Relaxed structures: I4/mmm In(101) on Cmmm BiTi8O7(010)

9 cells of In(101) on 4 of BiTi8O7(010), with [10-1] along [001]; the film is strained by +4.8% and +4.5% in the plane and −7.9% along its normal. The learned potential PET-MAD placed the film on the substrate, for up to three pairs of terminations. DFT then relaxed up to 6 Å on each side of the interface, with the rest of the substrate held and the rest of the film rigid, and the same atoms of each slab alone.

The interface (Bi8In45O56Ti64), relaxed in r2SCAN+rVV10:
173
Lattice="-6.0243 0 0 -3.0122 -15.595 0 0 0 40.96" pbc="T T F"
O -7.529 -13.182 6.779
O -4.517 -13.182 6.779
O -7.527 -10.203 6.78
O -4.515 -10.203 6.78
O -4.517 -5.384 6.779
O -1.504 -5.384 6.779
O -4.515 -2.406 6.78
O -1.502 -2.406 6.78
Ti -6.021 -14.108 7.592
Ti -3.009 -14.108 7.592
Ti -6.02 -9.275 7.593
Ti -3.008 -9.275 7.593
Ti -6.021 -6.31 7.592
Ti -3.009 -6.31 7.592
Ti -6.02 -1.478 7.593
Ti -3.008 -1.478 7.593
O -7.528 -15.59 7.687
O -4.516 -15.59 7.687
O -7.528 -7.792 7.687
O -4.516 -7.792 7.687
Ti -7.528 -11.691 7.992
Ti -4.516 -11.691 7.992
Ti -4.516 -3.894 7.992
Ti -1.504 -3.894 7.992
Ti -7.53 -15.59 9.675
Ti -4.518 -15.59 9.675
Ti -4.518 -7.793 9.675
Ti -1.505 -7.793 9.675
O -7.528 -11.69 10.025
O -4.516 -11.69 10.025
O -4.516 -3.892 10.025
O -1.504 -3.892 10.025
Ti -6.02 -13.116 10.137
Ti -3.008 -13.116 10.137
Ti -6.019 -10.265 10.138
Ti -3.007 -10.265 10.138
Ti -6.02 -5.318 10.137
Ti -3.008 -5.318 10.137
Ti -6.019 -2.468 10.138
Ti -3.007 -2.468 10.138
O -7.527 -14.176 11.039
O -4.514 -14.176 11.039
O -7.526 -9.207 11.04
O -4.514 -9.207 11.04
O -4.514 -6.378 11.039
O -1.502 -6.378 11.039
O -4.514 -1.409 11.04
O -1.501 -1.409 11.04
Ti -7.53 -14.226 13.045
Ti -4.518 -14.226 13.045
Bi -6.024 -11.696 13.045
Bi -3.012 -11.696 13.045
Ti -7.53 -9.167 13.045
Ti -4.518 -9.167 13.045
O -6.024 -7.797 13.045
O -3.012 -7.797 13.045
Ti -4.518 -6.428 13.045
Ti -1.506 -6.428 13.045
Bi -6.024 -3.899 13.045
Bi -3.012 -3.899 13.045
Ti -4.518 -1.369 13.045
Ti -1.506 -1.369 13.045
O -3.012 0 13.045
O 0 0 13.045
O -7.53 -14.221 15.055
O -4.518 -14.221 15.055
O -7.53 -9.172 15.055
O -4.518 -9.172 15.055
O -4.518 -6.423 15.055
O -1.506 -6.423 15.055
O -4.518 -1.374 15.055
O -1.506 -1.374 15.055
Ti -6.024 -13.13 15.912
Ti -3.012 -13.13 15.912
Ti -6.024 -10.263 15.912
Ti -3.012 -10.263 15.912
Ti -6.024 -5.332 15.912
Ti -3.012 -5.332 15.912
Ti -6.024 -2.465 15.912
Ti -3.012 -2.465 15.912
O -7.53 -11.696 16.012
O -4.518 -11.696 16.012
O -4.518 -3.899 16.012
O -1.506 -3.899 16.012
Ti -4.518 -7.797 16.473
Ti -1.506 -7.797 16.473
Ti -4.518 0 16.473
Ti -1.506 0 16.473
Ti -7.537 -11.685 18.005
Ti -4.515 -11.682 18.015
Ti -4.519 -3.899 18.008
Ti -1.503 -3.901 18.01
O -7.529 -7.801 18.449
O -4.516 -7.797 18.449
O -7.5 -15.592 18.465
O -1.544 0.001 18.467
Ti -6.028 -14.15 18.557
Ti -3.019 -14.177 18.561
Ti -6.019 -9.234 18.576
Ti -3.017 -9.233 18.58
Ti -6.024 -6.365 18.559
Ti -3.007 -6.365 18.571
Ti -6.025 -1.414 18.563
Ti -3.015 -1.441 18.563
O -7.531 -13.077 19.383
O -4.535 -13.071 19.401
O -7.536 -10.31 19.425
O -4.519 -10.312 19.447
O -4.52 -5.285 19.408
O -1.497 -5.285 19.418
O -4.515 -2.509 19.397
O -1.512 -2.51 19.398
Bi -3.027 -15.58 21.323
O -6.051 -11.735 21.346
O -2.991 -11.744 21.347
Bi -6.016 -7.777 21.331
O -5.996 -3.868 21.32
O -3.002 -3.881 21.296
Ti -7.515 -13.083 21.38
Ti -4.486 -13.069 21.405
Ti -7.53 -10.396 21.449
Bi -3.006 -7.812 21.386
Ti -4.49 -5.195 21.431
Ti -4.494 -2.524 21.426
Ti -1.474 -2.537 21.419
Ti -4.519 -10.434 21.526
Ti -1.479 -5.181 21.46
Bi -6.054 -15.582 21.773
In -2.857 -9.77 24.113
In -5.934 -9.194 24.076
In -2.935 -6.072 24.078
In -5.941 -5.791 24.053
In -2.791 -2.936 24.116
In -5.792 -2.279 24.128
In -5.105 -12.158 24.221
In -8.085 -13.194 24.301
In -4.678 -15.263 24.546
In -3.077 -8.24 26.614
In -5.683 -0.083 26.618
In -6.071 -7.015 26.689
In -6.045 -3.606 26.721
In -6.076 -13.693 26.767
In -3.099 -11.819 26.768
In -6.101 -10.341 26.787
In -3.059 -4.876 26.773
In -2.916 -1.543 26.753
In -7.138 -15.405 29.147
In -4.126 -13.672 29.147
In -7.138 -11.939 29.147
In -4.126 -10.206 29.147
In -7.138 -8.474 29.147
In -4.126 -6.741 29.147
In -1.114 -5.008 29.147
In -4.126 -3.275 29.147
In -1.114 -1.542 29.147
In -5.148 -15.412 31.605
In -8.16 -13.679 31.605
In -5.148 -11.946 31.605
In -2.136 -10.213 31.605
In -5.148 -8.48 31.605
In -2.136 -6.748 31.605
In -5.148 -5.015 31.605
In -2.136 -3.282 31.605
In -5.148 -1.549 31.605
In -3.154 -15.403 34.19
In -6.167 -13.67 34.19
In -3.155 -11.938 34.19
In -6.167 -10.205 34.19
In -3.155 -8.472 34.19
In -6.167 -6.739 34.19
In -3.155 -5.007 34.19
In -6.167 -3.274 34.19
In -3.155 -1.541 34.19

The strained slab of I4/mmm In(101) alone (In45), relaxed in r2SCAN+rVV10:
45
Lattice="-6.0243 0 0 -3.0122 -15.595 0 0 0 24" pbc="T T F"
In -5.098 -15.39 7.064
In -8.11 -13.658 7.064
In -5.098 -11.925 7.064
In -2.086 -10.192 7.064
In -5.098 -8.459 7.064
In -2.086 -6.727 7.064
In -5.098 -4.994 7.064
In -2.086 -3.261 7.064
In -5.098 -1.528 7.064
In -3.082 -15.41 9.614
In -6.094 -13.678 9.614
In -3.082 -11.945 9.614
In -6.094 -10.212 9.614
In -3.082 -8.479 9.614
In -6.094 -6.746 9.614
In -3.082 -5.014 9.614
In -6.094 -3.281 9.614
In -3.082 -1.548 9.614
In -7.137 -15.441 11.999
In -4.125 -13.708 11.999
In -7.137 -11.976 11.999
In -4.125 -10.243 11.999
In -7.137 -8.51 11.999
In -4.125 -6.777 11.999
In -1.113 -5.044 11.999
In -4.125 -3.312 11.999
In -1.113 -1.579 11.999
In -5.146 -15.448 14.457
In -8.159 -13.715 14.457
In -5.146 -11.982 14.457
In -2.134 -10.25 14.457
In -5.146 -8.517 14.457
In -2.134 -6.784 14.457
In -5.147 -5.051 14.457
In -2.134 -3.318 14.457
In -5.147 -1.586 14.457
In -3.153 -15.439 17.042
In -6.165 -13.707 17.042
In -3.153 -11.974 17.042
In -6.165 -10.241 17.042
In -3.153 -8.508 17.042
In -6.165 -6.776 17.042
In -3.153 -5.043 17.042
In -6.165 -3.31 17.042
In -3.153 -1.577 17.042

The interface (Bi8In45O56Ti64), relaxed in r2SCAN+rVV10:
173
Lattice="-6.0243 0 0 -3.0122 -15.595 0 0 0 40.96" pbc="T T F"
Bi -6.021 -7.808 6.77
Bi -3.009 -7.808 6.77
Bi -6.021 -0.011 6.77
Bi -3.009 -0.011 6.77
O -6.027 -11.706 6.94
O -3.015 -11.706 6.94
O -6.027 -3.909 6.94
O -3.015 -3.909 6.94
Ti -7.531 -13.058 7.21
Ti -4.519 -13.058 7.21
Ti -7.535 -10.358 7.215
Ti -4.523 -10.358 7.215
Ti -4.519 -5.26 7.21
Ti -1.507 -5.26 7.21
Ti -4.523 -2.561 7.215
Ti -1.51 -2.561 7.215
O -7.529 -13.076 9.104
O -4.517 -13.076 9.104
O -7.532 -10.321 9.106
O -4.519 -10.321 9.106
O -4.517 -5.279 9.104
O -1.505 -5.279 9.104
O -4.519 -2.523 9.106
O -1.507 -2.523 9.106
Ti -6.026 -14.18 9.957
Ti -3.013 -14.18 9.957
Ti -6.025 -9.217 9.96
Ti -3.013 -9.217 9.96
O -4.52 -7.799 10.037
O -1.508 -7.799 10.037
Ti -6.026 -6.383 9.957
Ti -3.013 -6.383 9.957
Ti -6.025 -1.42 9.96
Ti -3.013 -1.42 9.96
O -4.52 -0.002 10.037
O -1.508 -0.002 10.037
Ti -7.531 -11.699 10.522
Ti -4.519 -11.699 10.522
Ti -4.519 -3.901 10.522
Ti -1.507 -3.901 10.522
Ti -4.518 -7.797 12.037
Ti -1.506 -7.797 12.037
Ti -4.518 0 12.037
Ti -1.506 0 12.037
O -7.53 -11.696 12.498
O -4.518 -11.696 12.498
O -4.518 -3.899 12.498
O -1.506 -3.899 12.498
Ti -6.024 -13.13 12.598
Ti -3.012 -13.13 12.598
Ti -6.024 -10.263 12.598
Ti -3.012 -10.263 12.598
Ti -6.024 -5.332 12.598
Ti -3.012 -5.332 12.598
Ti -6.024 -2.465 12.598
Ti -3.012 -2.465 12.598
O -7.53 -14.221 13.456
O -4.518 -14.221 13.456
O -7.53 -9.172 13.456
O -4.518 -9.172 13.456
O -4.518 -6.423 13.456
O -1.506 -6.423 13.456
O -4.518 -1.374 13.456
O -1.506 -1.374 13.456
Ti -7.53 -14.226 15.465
Ti -4.518 -14.226 15.465
Bi -6.024 -11.696 15.465
Bi -3.012 -11.696 15.465
Ti -7.53 -9.167 15.465
Ti -4.518 -9.167 15.465
O -6.024 -7.797 15.465
O -3.012 -7.797 15.465
Ti -4.518 -6.428 15.465
Ti -1.506 -6.428 15.465
Bi -6.024 -3.899 15.465
Bi -3.012 -3.899 15.465
Ti -4.518 -1.369 15.465
Ti -1.506 -1.369 15.465
O -3.012 0 15.465
O 0 0 15.465
O -7.529 -14.228 17.463
O -4.515 -14.227 17.463
O -7.526 -9.164 17.463
O -4.517 -9.163 17.463
O -4.517 -6.423 17.466
O -1.505 -6.424 17.466
O -4.516 -1.373 17.466
O -1.504 -1.371 17.467
Ti -6.021 -13.137 18.324
Ti -3.009 -13.136 18.327
Ti -6.021 -10.255 18.327
Ti -3.009 -10.255 18.323
Ti -6.023 -5.338 18.337
Ti -3.011 -5.338 18.336
Ti -6.022 -2.457 18.337
Ti -3.01 -2.458 18.337
O -7.527 -11.695 18.422
O -4.516 -11.696 18.424
O -4.518 -3.897 18.447
O -1.504 -3.897 18.44
Ti -4.515 -15.593 18.893
Ti -7.529 -7.798 18.893
Ti -4.516 -7.797 18.892
Ti -4.516 0.001 18.892
Ti -7.526 -11.705 20.416
Ti -4.515 -11.69 20.418
Ti -4.516 -3.9 20.445
Ti -1.507 -3.898 20.438
O -4.512 -15.592 20.904
O -7.523 -7.801 20.907
O -4.519 -7.8 20.905
O -4.515 0.001 20.902
Ti -6.029 -14.138 20.958
Ti -3 -14.13 20.99
Ti -6.013 -9.264 20.987
Ti -3.017 -9.254 20.954
Ti -6.033 -6.347 20.959
Ti -3.007 -6.349 20.976
Ti -3.002 -1.45 20.977
Ti -6.031 -1.45 20.964
O -7.51 -13.088 21.732
O -7.547 -10.309 21.745
O -4.497 -10.302 21.732
O -4.533 -13.085 21.75
O -4.524 -5.313 21.757
O -1.51 -5.297 21.753
O -4.519 -2.486 21.758
O -1.506 -2.498 21.753
In -4.848 -12.332 24.05
In -7.848 -11.096 24.043
In -8.916 -15.051 24.122
In -5.897 -8.413 24.145
In -1.991 -4.004 24.068
In -2.842 -7.727 24.232
In -5.051 -5.43 24.205
In -4.981 -2.412 24.201
In -2.867 -0.041 24.214
In -6.513 -14.155 26.741
In -3.402 -12.612 26.786
In -6.413 -10.766 26.79
In -3.521 -9.21 26.752
In -6.52 -7.298 26.835
In -3.364 -5.625 26.808
In -6.391 -3.89 26.829
In -3.334 -2.141 26.794
In -0.47 -0.513 26.831
In -4.474 -14.328 29.226
In -7.486 -12.596 29.226
In -4.474 -10.863 29.226
In -7.487 -9.13 29.226
In -4.474 -7.397 29.226
In -1.462 -5.665 29.226
In -4.474 -3.932 29.226
In -1.462 -2.199 29.226
In -4.474 -0.466 29.226
In -8.508 -14.335 31.684
In -5.496 -12.602 31.684
In -2.484 -10.87 31.684
In -5.496 -9.137 31.684
In -2.484 -7.404 31.684
In -5.496 -5.671 31.684
In -2.484 -3.939 31.684
In -5.496 -2.206 31.684
In -2.484 -0.473 31.684
In -6.515 -14.327 34.269
In -3.502 -12.594 34.269
In -6.515 -10.861 34.269
In -3.502 -9.129 34.269
In -6.515 -7.396 34.269
In -3.502 -5.663 34.269
In -6.515 -3.93 34.269
In -3.502 -2.197 34.269
In -0.49 -0.465 34.269
